Relaxed structures: R-3m RbErO2(0001) on P3121 GeO2(10-10)

6 cells of RbErO2(0001) on 2 of GeO2(10-10), with [1-100] along [0001]; the film is strained by −4.1% and −4.7% in the plane and +2.2% along its normal. The learned potential PET-MAD placed the film on the substrate, for up to three pairs of terminations. DFT then relaxed up to 6 Å on each side of the interface, with the rest of the substrate held and the rest of the film rigid, and the same atoms of each slab alone.

The strained slab of R-3m RbErO2(0001) alone (18 Er, 36 O and 18 Rb atoms), relaxed in r2SCAN+rVV10:
72
Lattice="0 5.6507 0 -9.855 0 0 0 0 33.6" pbc="T T F"
Rb -7.797 0.584 7.175
Rb -1.495 0.579 7.174
Rb -4.656 4.028 7.177
O -7.922 2.311 9.05
O -1.373 2.31 9.049
O -9.575 5.236 8.964
O -6.257 5.176 9.024
O -3.039 5.175 9.022
O -4.649 2.396 9.101
Er -7.937 4.226 10.134
Er -1.359 4.226 10.133
Er -9.576 1.418 10.246
Er -6.279 1.423 10.211
Er -3.016 1.422 10.208
Er -4.647 4.252 10.333
O -7.925 0.45 11.386
O -1.371 0.449 11.385
O -4.647 0.496 11.442
O -9.576 3.326 11.359
O -6.318 3.309 11.408
O -2.978 3.309 11.407
Rb -7.932 2.366 13.51
Rb -4.647 2.366 13.51
Rb -1.362 2.366 13.51
Rb -9.575 5.191 13.51
Rb -6.29 5.191 13.51
Rb -3.005 5.191 13.51
O -9.575 1.42 15.628
O -6.29 1.42 15.628
O -3.005 1.42 15.628
O -7.932 4.245 15.628
O -4.647 4.245 15.628
O -1.362 4.245 15.628
Er -7.932 0.481 16.816
Er -4.647 0.481 16.816
Er -1.362 0.481 16.816
Er -9.575 3.307 16.816
Er -6.29 3.307 16.816
Er -3.005 3.307 16.816
O -7.932 2.368 18.006
O -4.647 2.368 18.006
O -1.362 2.368 18.006
O -9.575 5.193 18.006
O -6.29 5.193 18.006
O -3.005 5.193 18.006
Rb -9.575 1.424 20.122
Rb -6.29 1.424 20.122
Rb -3.005 1.424 20.122
Rb -7.932 4.249 20.122
Rb -4.647 4.249 20.122
Rb -1.362 4.249 20.122
O -7.936 0.517 22.183
O -4.651 0.517 22.183
O -1.366 0.517 22.183
O -9.578 3.276 22.231
O -6.293 3.276 22.231
O -3.008 3.276 22.231
Er -9.577 5.192 23.372
Er -6.292 5.192 23.372
Er -3.007 5.192 23.372
Er -7.934 2.381 23.515
Er -4.649 2.381 23.515
Er -1.364 2.381 23.515
O -7.935 4.308 24.582
O -4.65 4.308 24.582
O -1.365 4.308 24.582
O -9.577 1.375 24.669
O -6.292 1.375 24.669
O -3.007 1.375 24.669
Rb -7.931 0.377 26.544
Rb -4.646 0.377 26.544
Rb -1.361 0.377 26.544

The interface (18 Er, 30 Ge, 96 O and 18 Rb atoms), relaxed in r2SCAN+rVV10:
162
Lattice="0 5.6507 0 -9.855 0 0 0 0 56" pbc="T T F"
O -8.572 1.756 7.04
O -3.645 1.756 7.04
O -7.975 4.441 7.444
O -3.048 4.441 7.444
Ge -8.735 0.377 7.921
Ge -3.807 0.377 7.921
Ge -6.495 4.082 8.181
Ge -1.567 4.082 8.181
O -5.455 5.41 8.294
O -0.527 5.41 8.294
O -6.064 2.586 8.874
O -1.136 2.586 8.874
O -8.028 0.457 9.598
O -3.101 0.457 9.598
Ge -7.145 1.862 10.091
Ge -2.217 1.862 10.091
O -8.128 3.269 10.456
O -3.201 3.269 10.456
O -6.102 1.383 11.402
O -1.175 1.383 11.402
O -5.481 4.265 11.759
O -0.553 4.265 11.759
Ge -8.756 3.767 12.007
Ge -3.828 3.767 12.007
Ge -6.291 0 12.457
Ge -1.364 0 12.457
O -7.95 5.162 12.691
O -3.022 5.162 12.691
O -8.559 2.372 13.043
O -3.632 2.372 13.043
O -5.665 0.488 14.011
O -0.737 0.488 14.011
Ge -9.591 1.884 14.363
Ge -4.664 1.884 14.363
O -5.665 3.279 14.714
O -0.737 3.279 14.714
O -8.559 1.395 15.682
O -3.632 1.395 15.682
O -7.95 4.255 16.034
O -3.022 4.255 16.034
Ge -6.291 3.767 16.268
Ge -1.364 3.767 16.268
Ge -8.755 0 16.724
Ge -3.827 0 16.724
O -5.486 5.162 16.959
O -0.559 5.162 16.959
O -6.095 2.372 17.311
O -1.168 2.372 17.311
O -8.129 0.488 18.278
O -3.201 0.488 18.278
Ge -7.128 1.884 18.63
Ge -2.2 1.884 18.63
O -8.129 3.279 18.982
O -3.201 3.279 18.982
O -6.095 1.395 19.949
O -1.168 1.395 19.949
O -5.486 4.255 20.301
O -0.559 4.255 20.301
Ge -8.755 3.767 20.535
Ge -3.827 3.767 20.535
Ge -6.291 0 20.992
Ge -1.364 0 20.992
O -7.95 5.162 21.226
O -3.022 5.162 21.226
O -8.559 2.372 21.578
O -3.632 2.372 21.578
O -5.689 0.517 22.554
O -0.757 0.517 22.554
Ge -9.668 1.952 22.869
Ge -4.744 1.953 22.863
O -5.792 3.373 22.996
O -0.862 3.37 23.017
O -8.129 4.482 24.327
O -3.189 4.496 24.332
O -8.89 1.582 24.388
O -3.952 1.59 24.373
Ge -6.485 3.897 24.488
Ge -1.551 3.898 24.511
O -5.717 5.165 25.419
O -0.774 5.153 25.454
O -6.521 2.476 25.562
O -1.611 2.486 25.593
Ge -8.954 4.901 25.835
Ge -4.047 4.917 25.821
Ge -8.177 2.047 25.924
Ge -3.275 2.062 25.922
O -8.345 0.558 26.842
O -3.455 0.574 26.834
O -8.831 3.422 26.817
O -3.951 3.435 26.801
Rb -9.828 4.816 29.507
Rb -6.54 4.792 29.473
Rb -3.243 4.779 29.524
O -8.181 3.804 31.391
O -4.895 3.8 31.4
O -1.607 3.803 31.41
O -9.825 0.867 31.495
O -6.537 0.862 31.478
O -3.248 0.868 31.497
Er -9.82 2.796 32.52
Er -6.537 2.794 32.51
Er -3.252 2.795 32.525
Er -8.178 5.634 32.656
Er -4.896 5.634 32.656
Er -1.609 5.636 32.669
O -8.176 1.899 33.767
O -4.899 1.899 33.769
O -1.608 1.902 33.776
O -9.818 4.659 33.824
O -6.538 4.656 33.817
O -3.255 4.66 33.825
Rb -9.822 0.928 35.893
Rb -6.537 0.928 35.893
Rb -3.252 0.928 35.893
Rb -8.179 3.753 35.893
Rb -4.894 3.753 35.893
Rb -1.609 3.753 35.893
O -9.822 2.808 38.01
O -6.537 2.808 38.01
O -3.252 2.808 38.01
O -8.179 5.633 38.01
O -4.894 5.633 38.01
O -1.609 5.633 38.01
Er -8.179 1.869 39.199
Er -4.894 1.869 39.199
Er -1.609 1.869 39.199
Er -9.822 4.694 39.199
Er -6.537 4.694 39.199
Er -3.252 4.694 39.199
O -9.822 0.93 40.388
O -6.537 0.93 40.388
O -3.252 0.93 40.388
O -8.179 3.755 40.388
O -4.894 3.755 40.388
O -1.609 3.755 40.388
Rb -9.822 2.811 42.505
Rb -6.537 2.811 42.505
Rb -3.252 2.811 42.505
Rb -8.179 5.637 42.505
Rb -4.894 5.637 42.505
Rb -1.609 5.637 42.505
O -8.183 1.838 44.614
O -4.898 1.838 44.614
O -1.613 1.838 44.614
O -9.825 4.729 44.565
O -6.54 4.729 44.565
O -3.255 4.729 44.565
Er -8.181 3.754 45.755
Er -4.896 3.754 45.755
Er -1.611 3.754 45.755
Er -9.824 0.943 45.897
Er -6.539 0.943 45.897
Er -3.254 0.943 45.897
O -9.825 2.87 46.964
O -6.54 2.87 46.964
O -3.255 2.87 46.964
O -8.181 5.588 47.052
O -4.896 5.588 47.052
O -1.611 5.588 47.052
Rb -9.821 4.59 48.927
Rb -6.536 4.59 48.927
Rb -3.251 4.59 48.927
